Relaxed structures: amorphous Sb50Si20Te30

A learned potential made each cell by melting and quenching, and DFT then relaxed it at 0 K.

A cell of the glass, with its volume free (Sb50Si20Te30), relaxed in r2SCAN+rVV10:
100
Lattice="14.746 0 0 0 14.746 0 0 0 14.746" pbc="T T T"
Te 2.174 1.879 0.187
Te 5.242 4.519 0.238
Sb 11.783 8.304 0.419
Sb 4.956 1.28 0.542
Si 1.788 5.938 0.622
Sb 0.891 8.375 0.666
Te 2.826 10.467 0.707
Sb 13.846 2.761 0.795
Te 11.136 3.827 0.861
Si 14.285 5.318 0.94
Sb 10.273 12.591 0.916
Te 8.849 0.307 1.114
Te 4.114 13.322 1.079
Sb 12.522 14.49 1.108
Sb 7.747 4.248 1.498
Si 8.218 6.853 1.549
Te 0.139 13.199 1.939
Te 6.074 8.083 2.252
Sb 3.372 4.749 2.403
Sb 7.122 13.851 3.035
Si 13.656 6.046 3.133
Si 9.721 7.478 3.252
Te 8.935 9.92 3.439
Te 13.087 10.052 3.42
Sb 5.397 1.334 3.469
Te 1.003 7.48 3.488
Si 12.033 7.722 3.619
Si 5.109 6.269 3.742
Te 11.131 13.574 3.929
Te 0.106 2.482 4.018
Sb 10.812 3.349 4.065
Sb 5.002 11.299 4.06
Sb 6.81 4.338 4.217
Si 11.01 11.101 4.384
Si 13.254 4.263 4.723
Sb 3.988 13.916 4.892
Sb 9.248 5.659 5.114
Te 2.59 10.275 5.176
Sb 2.048 5.187 5.653
Sb 8.258 14.437 5.732
Sb 14.491 12.992 5.802
Sb 12.926 0.631 6.014
Sb 4.364 6.887 6.211
Te 11.899 7.366 6.185
Sb 6.857 10.933 6.246
Te 9.341 2.254 6.494
Sb 7.604 8.092 6.47
Si 10.894 11.056 6.715
Sb 3.292 2.807 6.774
Sb 5.727 0.328 7.043
Si 10.046 8.89 7.194
Sb 5.611 4.479 7.379
Sb 13.091 4.463 7.414
Si 2.814 11.387 7.437
Si 9.655 12.954 7.443
Si 13.088 11.523 7.47
Sb 1.874 13.829 7.524
Te 14.314 9.292 7.773
Si 5.046 11.238 8.034
Te 14.371 2.018 8.088
Sb 0.839 5.84 8.195
Sb 11.236 0.073 8.395
Si 5.855 13.214 8.89
Si 1.64 10.116 8.992
Te 9.199 4.445 9.141
Sb 7.555 6.892 9.232
Sb 7.581 2.042 9.277
Sb 2.231 3.53 9.39
Sb 3.023 7.931 9.45
Te 10.104 8.09 9.599
Sb 8.234 12.412 9.559
Te 12.62 12.664 9.678
Sb 5.334 9.631 10.032
Sb 4.677 5.054 10.084
Sb 0.811 13.994 10.225
Sb 8.979 0.046 10.997
Si 4.945 13.455 11.044
Te 12.929 9.501 11.11
Te 3.263 0.57 11.152
Te 11.844 3.363 11.27
Sb 14.2 7.016 11.335
Sb 1.394 11.342 11.276
Sb 5.895 2.792 11.523
Si 4 11.344 11.527
Sb 2.022 7.924 12.193
Sb 7.81 9.772 12.311
Sb 14.222 2.449 12.534
Te 8.102 4.227 12.739
Sb 6.684 14.192 12.831
Te 2.241 5.171 12.94
Te 10.407 11.888 12.866
Te 13.385 14.523 13.033
Te 5.561 8.094 13.162
Sb 10.145 2.345 13.256
Si 4.624 10.404 13.611
Sb 12.739 6.059 13.668
Sb 12.801 10.597 13.689
Te 9.208 7.715 14.064
Sb 6.829 11.622 14.29
Sb 1.619 13.847 14.375

A cell of the glass, with its volume free (Sb50Si20Te30), relaxed in r2SCAN+rVV10:
100
Lattice="14.657 0 0 0 14.657 0 0 0 14.657" pbc="T T T"
Sb 6.323 3.894 0.008
Sb 14.158 11.198 0.001
Sb 6.166 0.828 0.194
Si 11.722 10.183 0.2
Si 3.409 6.285 0.377
Te 3.347 3.799 0.575
Te 1.263 7.678 0.8
Sb 9.956 6.652 1.079
Sb 3.344 14.346 1.377
Te 9.791 12.93 1.6
Te 12.883 4.017 1.717
Te 5.198 7.237 1.924
Sb 8.391 9.004 1.922
Sb 0.765 0.74 2.042
Sb 3.702 9.886 1.973
Si 10.437 10.549 2.139
Sb 10.656 2.243 2.243
Sb 13.727 13.055 2.213
Sb 12.469 6.673 2.491
Sb 6.063 11.43 2.824
Te 7.243 0.868 2.891
Sb 1.427 11.501 3.075
Sb 14.289 9.309 3.539
Te 9.235 4.24 3.666
Sb 1.513 4.359 3.733
Sb 5.808 3.19 3.764
Sb 4.562 13.703 3.916
Sb 3.226 2.033 4.417
Si 10.679 10.377 4.444
Te 12.196 0.92 4.456
Sb 2.953 6.672 4.794
Si 11.881 6.614 5.025
Te 7.96 7.493 4.977
Te 9.072 12.207 5.208
Te 12.933 11.106 5.3
Si 10.897 4.586 5.548
Si 0.787 8 5.523
Si 10.325 8.323 5.533
Te 4.911 10.013 5.538
Sb 2.651 12.084 5.591
Si 12.618 2.962 5.856
Si 0 4.213 5.861
Si 6.966 3.139 6.149
Si 13.869 6.405 6.26
Te 0.515 14.321 6.288
Te 8.92 1.53 6.401
Si 3.187 2.138 7.013
Sb 6.247 13.784 6.968
Sb 7.291 5.627 7.065
Sb 7.132 11.032 7.066
Si 1.658 3.84 7.537
Te 1.304 9.547 7.463
Te 3.105 5.933 7.557
Sb 11.083 13.176 7.729
Sb 10.011 5.326 7.922
Si 2.307 0.191 7.962
Te 10.091 9.069 7.95
Si 12.278 2.536 8.141
Te 5.403 2.657 8.161
Sb 12.448 10.577 8.38
Sb 3.9 12.835 8.468
Sb 13.222 6.697 8.77
Sb 9.754 2.658 8.881
Sb 13.043 0.3 9.277
Sb 6.679 7.752 9.398
Sb 7.332 0.138 9.456
Si 13.296 4.16 9.48
Sb 1.256 7.513 9.507
Si 0.854 3.536 9.731
Sb 4.409 9.584 9.917
Te 9.495 12.977 10.027
Sb 1.055 0.944 10.147
Te 1.509 11.725 10.381
Te 7.065 10.366 10.546
Sb 4.344 5.341 10.885
Sb 5.293 13.425 11.003
Sb 7.887 5.797 11.179
Sb 11.818 10.26 11.286
Sb 11.401 1.281 11.545
Te 11.984 4.092 11.641
Te 10.511 7.748 11.741
Sb 6.172 3.347 11.784
Te 1.666 4.755 11.754
Te 14.438 9.124 11.829
Te 4.041 1.101 12.039
Sb 1.557 13.692 12.389
Te 3.418 9.069 12.514
Sb 13.37 12.919 12.485
Si 4.476 6.833 12.997
Te 8.606 0.861 13.291
Sb 13.839 6.802 13.489
Sb 10.11 11.787 13.567
Sb 6.963 6.765 13.716
Sb 7.744 9.899 13.856
Sb 12.504 0.486 14.105
Te 0.365 1.755 14.076
Si 11.515 7.953 14.078
Te 9.357 3.429 14.185
Sb 3.389 11.889 14.462
Sb 6.243 12.343 14.61

A cell of the glass, with its volume free (Sb50Si20Te30), relaxed in r2SCAN+rVV10:
100
Lattice="14.8347 0 0 0 14.8347 0 0 0 14.8347" pbc="T T T"
Te 9.714 5.951 0.056
Sb 11.522 2.354 0.302
Te 1.477 12.497 0.339
Te 6.082 11.357 0.617
Sb 5.086 14.254 0.712
Si 2.548 10.207 0.782
Sb 4.276 2.347 0.855
Sb 0.491 3.935 1.002
Sb 4.668 6.15 1
Te 7.779 0.031 1.32
Sb 0.844 8.369 1.45
Te 10.843 9.807 1.366
Si 12.886 11.325 1.511
Te 7.237 8.506 1.911
Te 11.684 13.493 1.999
Si 4.224 10.765 2.312
Sb 14.428 0.288 2.546
Sb 11.861 4.032 2.632
Sb 7.934 12.275 2.589
Sb 8.273 5.777 2.848
Sb 5.373 4.046 2.947
Te 2.357 1.422 3.082
Sb 2.968 7.171 3.055
Sb 14.679 10.895 3.42
Sb 9.277 3.023 3.472
Te 3.595 12.671 3.748
Sb 5.232 8.907 3.818
Sb 10.517 7.387 3.996
Sb 2.677 4.109 4.143
Sb 13.384 2.276 4.389
Sb 0.225 13.434 4.769
Sb 5.853 0.8 4.913
Sb 11.058 0.721 5.013
Sb 6.242 12.738 4.958
Sb 12.507 9.796 5.158
Sb 7.101 5.875 5.581
Sb 1.976 9.201 5.624
Si 9.171 4.289 5.752
Sb 8.443 8.425 5.768
Sb 12.418 13.022 5.773
Te 11.409 5.522 6.029
Te 9.238 12.024 6.026
Sb 14.365 7.717 6.12
Sb 1.478 1.453 6.712
Te 3.875 14.803 6.827
Sb 3.003 3.894 7.12
Si 6.942 1.615 7.185
Sb 3.924 7.789 7.333
Te 1.595 11.338 7.423
Si 10.949 1.576 7.48
Si 8.951 2.788 7.506
Sb 10.075 7.467 7.961
Sb 11.5 9.962 8.031
Si 5.322 3.084 8.148
Te 4.95 10.311 8.226
Te 12.832 2.956 8.276
Si 8.933 13.062 8.253
Si 13.688 8.662 8.488
Te 12.927 13.259 8.557
Sb 6.345 5.476 8.689
Sb 6.711 14.333 8.66
Sb 0.623 5.479 8.792
Si 10.718 14.492 8.779
Sb 7.392 9.259 9.146
Si 0.837 9.684 9.17
Te 1.395 0.291 9.311
Te 8.623 4.055 9.686
Sb 2.377 7.608 9.737
Si 8.563 11.482 9.93
Te 13.258 6.837 10.178
Si 4.821 2.665 10.434
Si 2.579 1.989 10.743
Si 7.791 0.052 10.963
Te 10.254 0.712 11.084
Sb 4.666 5.174 11.152
Sb 10.767 10.79 11.156
Te 0.93 11.204 11.165
Sb 1.118 4.111 11.361
Sb 9.9 8.063 11.488
Te 13.672 2.442 11.623
Si 7.597 12.678 11.719
Te 5.064 12.388 11.765
Si 6.187 1.444 11.943
Te 7.165 8.597 11.986
Sb 14.179 9.478 12.712
Te 2.417 0.515 12.846
Te 6.924 5.515 12.827
Te 13.073 13.347 12.86
Si 4.849 14.611 12.946
Sb 11.63 4.369 13.089
Sb 1.447 7.496 13.548
Sb 9.141 11.559 13.527
Te 3.796 9.153 13.687
Te 6.945 2.853 13.957
Sb 11.41 8.068 14.027
Sb 10.584 14.006 14.122
Sb 2.84 4.478 14.233
Si 14.083 11.556 14.342
Sb 14.255 1.647 14.42
Te 13.699 5.808 14.401

A cell of the glass, with its volume free (Sb50Si20Te30), relaxed in r2SCAN+rVV10:
100
Lattice="14.6767 0 0 0 14.6767 0 0 0 14.6767" pbc="T T T"
Si 7.422 0.532 0.148
Te 12.761 8.153 0.192
Sb 14.443 12.517 0.27
Sb 10.169 3.478 0.59
Si 8.334 13.099 0.733
Sb 3.521 4.912 0.968
Sb 5.061 10.199 0.962
Sb 10.44 9.586 1.057
Sb 1.573 7.071 1.245
Si 12.097 13.091 1.174
Te 12.381 0.957 1.503
Te 3.913 13.217 1.451
Te 6.506 2.143 1.918
Sb 1.485 13.938 2.431
Sb 9.656 7.146 2.485
Te 2.984 8.963 2.746
Te 7.252 9.634 2.744
Te 12.211 5.749 2.813
Sb 14.196 10.012 2.844
Sb 3.123 2.638 2.854
Sb 11.604 11.315 3.097
Sb 8.304 12.293 3.283
Te 0.414 3.206 3.579
Sb 5.543 5.944 3.701
Te 8.091 4.611 3.902
Si 6.885 0.931 4.145
Sb 5.654 13.289 4.144
Te 9.461 0.742 4.371
Sb 0.77 12.018 4.529
Sb 1.697 6.531 4.596
Sb 13.607 7.864 4.822
Si 4.399 3.858 4.857
Te 13.404 13.964 4.952
Sb 11.495 4.131 5.117
Te 9.908 8.395 5.316
Te 2.714 0.366 5.724
Si 5.994 2.346 5.842
Te 3.986 10.403 5.906
Sb 6.877 9.566 6.121
Sb 9.293 5.747 6.21
Sb 0.604 2.625 6.317
Sb 5.853 6.891 6.383
Te 9.813 11.834 6.508
Sb 2.691 4.574 6.703
Sb 3.069 7.841 6.726
Si 9.277 0.888 6.94
Te 13.415 9.893 6.995
Si 4.747 0.86 7.143
Te 13.293 4.938 7.084
Sb 5.881 13.176 7.095
Sb 12.444 12.845 7.388
Sb 7.9 3.012 7.56
Si 8.365 13.542 7.603
Sb 2.169 11.999 7.834
Sb 11.467 8.099 8.166
Te 11.469 0.893 8.386
Te 0.255 14.213 8.934
Te 7.097 8.962 8.958
Sb 5.194 4.446 9.144
Sb 1.133 9.724 9.431
Sb 9.652 10.117 9.439
Sb 4.319 1.722 9.661
Sb 3.916 8.731 9.707
Sb 1.067 5.694 9.76
Sb 7.216 1.306 9.932
Te 9.532 5.962 10.055
Te 3.707 12.602 10.173
Sb 8.274 13.256 10.162
Te 1.089 2.89 10.291
Sb 12.052 12.049 10.581
Si 10.642 14.23 10.58
Sb 10.725 3.479 10.679
Te 12.914 8.272 10.735
Sb 3.636 6.117 10.944
Si 14.419 13.104 11.133
Si 1.573 11.554 11.253
Si 8.37 2.855 11.689
Sb 6.609 4.775 11.754
Sb 4.938 10.11 12.001
Sb 14.449 6.32 12.233
Sb 9.148 9.386 12.225
Si 2.425 2.705 12.472
Sb 10.81 7.036 12.463
Si 10.635 0.258 12.878
Si 11.024 11.128 12.874
Te 5.709 0.088 13.002
Si 14.413 14.414 13.084
Sb 12.257 3.815 13.24
Sb 2.191 7.841 13.215
Sb 13.502 10.279 13.169
Te 2.172 0.334 13.338
Sb 4.937 2.94 13.302
Sb 2.53 10.732 13.549
Si 12.636 1.205 13.636
Si 8.999 1.781 13.656
Te 7.005 11.77 13.737
Te 5.486 7.915 13.885
Te 1.153 4.065 14.213
Si 10.426 12.98 14.219
Te 8.667 5.816 14.574

A cell of the glass, with its volume free (Sb50Si20Te30), relaxed in r2SCAN+rVV10:
100
Lattice="14.7467 0 0 0 14.7467 0 0 0 14.7467" pbc="T T T"
Te 14.36 5.262 0.092
Si 2.755 10.493 0.614
Sb 4.868 12.052 0.62
Si 0.811 3.148 0.779
Te 11.553 8.955 0.835
Te 6.265 5.576 0.92
Sb 3.082 7.906 1.04
Si 7.608 3.424 1.103
Te 12.598 12.809 1.337
Sb 3.293 3.282 1.366
Sb 11.98 1.642 1.508
Sb 9.271 7.482 1.623
Si 0.285 13.414 1.555
Te 9.178 13.428 1.667
Te 7.407 9.662 1.84
Sb 11.56 4.52 1.989
Sb 6.709 14.694 2.221
Si 1.416 11.497 2.278
Si 14.331 2.182 2.48
Sb 3.307 0.47 2.885
Te 0.832 7.614 2.882
Si 12.398 9.555 3.141
Si 8.606 11.479 3.141
Si 0.724 0.301 3.195
Te 7.87 2.357 3.388
Si 14.737 9.972 3.427
Sb 4.613 8.907 3.809
Sb 2.991 4.93 3.922
Te 3.157 12.344 3.93
Sb 5.629 6.177 4.137
Te 14.042 3.735 4.444
Te 12.399 7.355 4.448
Sb 9.983 4.445 4.52
Sb 9.567 7.365 4.532
Sb 11.214 0.275 4.626
Te 10.585 10.755 4.562
Te 7.014 12.368 4.887
Sb 4.189 2.479 4.982
Si 13.137 1.658 5.736
Sb 2.508 8.418 5.791
Sb 6.569 9.679 5.762
Sb 0.413 14.702 5.759
Sb 12.775 13.038 5.92
Sb 0.529 10.531 5.96
Sb 1.998 2.604 6.769
Sb 8.518 0.595 6.985
Sb 2.422 5.581 6.994
Te 5.279 6.205 7.069
Sb 6.879 3.093 7.184
Sb 11.239 4.875 7.162
Te 4.632 14.269 7.298
Sb 13.25 8.936 7.384
Sb 13.989 6.128 7.636
Si 12.209 2.526 7.757
Sb 4.477 9.133 7.779
Te 8.37 7.604 7.998
Si 3.458 1.42 8.517
Si 10.435 1.198 8.675
Te 13.759 13.878 8.686
Si 6.819 14.236 8.684
Te 2.799 11.387 8.907
Sb 8.553 4.734 8.965
Te 6.814 11.688 9.022
Te 13.975 2.843 9.58
Sb 5.238 2.96 9.561
Te 10.876 11.831 9.611
Sb 10.553 8.089 9.652
Sb 14.303 10.145 9.87
Si 11.579 14.259 9.902
Sb 1.824 0.497 10.33
Te 3.06 7.246 10.362
Si 2.002 9.511 10.35
Sb 14.009 5.633 10.473
Te 9.289 2.284 10.679
Sb 11.074 5.324 10.659
Si 8.644 11.491 10.734
Sb 6.24 7.912 10.779
Sb 6.587 0.797 10.956
Sb 7.076 5.215 11.544
Te 4.023 13.814 11.485
Te 12.958 8.564 11.834
Te 8.886 9.148 11.77
Te 1.969 2.777 12.006
Sb 0.127 12.773 12.224
Sb 11.197 14.642 12.486
Sb 5.509 11.175 12.686
Sb 1.865 10.583 12.869
Te 8.025 12.633 12.89
Sb 9.48 6.081 13.029
Sb 12.314 12.067 13.326
Sb 12.673 2.226 13.368
Sb 1.791 6.543 13.463
Te 5.594 8.461 13.566
Si 0.45 1.667 13.761
Sb 4.357 4.531 13.782
Sb 14.73 8.794 14.002
Si 1.035 14.187 14.224
Sb 3.623 14.535 14.319
Sb 9.816 3.682 14.526
Te 6.588 1.508 14.555

A cell of the glass, with its volume free (Sb50Si20Te30), relaxed in r2SCAN+rVV10:
100
Lattice="14.6775 0 0 0 14.6775 0 0 0 14.6775" pbc="T T T"
Te 1.894 5.238 0.063
Te 5.706 7.198 0.082
Sb 7.115 11.114 0.378
Sb 9.361 1.84 0.555
Te 12.468 5.477 0.766
Sb 3.065 10.246 0.975
Sb 8.286 6.163 1.166
Si 11.804 13.496 1.201
Si 11.766 1.128 1.252
Sb 1.304 2.865 1.507
Te 9.766 9.854 1.543
Si 14.092 13.099 1.716
Te 6.702 0.305 1.917
Sb 3.825 14.414 1.937
Sb 13.424 9.224 2.013
Te 5.716 3.818 2.109
Sb 5.652 9.228 2.113
Sb 10.471 4.143 2.429
Si 7.633 12.697 2.364
Sb 1.25 7.841 2.553
Te 0.67 0.128 3.061
Sb 10.18 12.601 3.102
Sb 8.468 8.027 3.331
Si 14.25 11.388 3.266
Sb 3.727 2.377 3.436
Sb 0.236 5.248 3.482
Sb 12.221 2.025 3.637
Sb 4.561 6.324 3.812
Te 1.889 11.3 4.313
Te 6.327 11.856 4.41
Te 9.987 0.463 4.458
Sb 7.768 3.126 4.48
Sb 11.783 8.956 4.844
Si 1.302 8.874 4.929
Sb 2.606 4.594 5.002
Sb 10.76 6.244 5.007
Te 12.898 12.461 5.143
Sb 5.872 1.068 5.403
Te 6.675 5.536 5.681
Sb 13.291 4.93 5.851
Sb 3.444 7.974 6.139
Si 14.029 8.907 6.302
Sb 7.344 9.814 6.309
Te 10.054 10.727 6.617
Te 2.524 1.488 6.948
Te 9.558 2.63 6.898
Te 3.928 11.999 7.209
Sb 14.529 11.312 7.271
Si 4.91 2.23 7.528
Sb 7.138 13.934 7.532
Sb 2.221 5.876 7.806
Sb 14.118 6.833 7.876
Sb 10.737 6.604 7.989
Sb 12.814 1.23 8.191
Sb 0.511 2.978 8.339
Sb 5.546 4.65 8.303
Te 8.041 7.487 8.459
Sb 2.568 9.838 8.511
Si 9.973 4.226 8.812
Sb 6.493 11.258 8.779
Sb 9.783 13.839 8.752
Si 5.788 0.777 9.146
Sb 2.23 13.457 9.149
Sb 10.792 9.787 9.242
Te 4.987 8.687 9.655
Si 11.835 3.059 9.826
Si 7.758 4.001 9.765
Sb 13.228 11.3 9.82
Sb 13.871 14.182 10.312
Sb 9.021 11.633 10.508
Si 7.294 1.84 10.593
Te 2.467 6.389 10.696
Si 9.088 0.39 10.923
Sb 3.447 3.785 10.928
Te 4.18 14.547 10.878
Si 8.525 7.224 10.972
Sb 1.808 11.208 10.983
Sb 0.883 2.367 11.128
Sb 13.644 4.576 11.137
Te 10.956 6.699 11.243
Si 10.927 1.66 11.449
Te 6.958 5.436 11.745
Sb 4.499 10.513 11.868
Si 12.449 0.168 12.419
Te 8.048 9.124 12.501
Te 0.136 8.423 12.813
Te 6.41 1.806 12.926
Te 10.092 3.503 13.038
Te 11.677 10.766 13.006
Sb 8.748 13.952 13.302
Sb 3.181 8.426 13.425
Si 12.597 3.869 13.479
Si 11.236 13.199 13.624
Sb 4.323 3.967 13.79
Sb 10.093 7.796 14.116
Sb 13.681 1.643 14.235
Si 13.887 10.245 14.219
Te 0.574 12.458 14.21
Te 2.966 1.329 14.361
Te 4.468 12.445 14.396
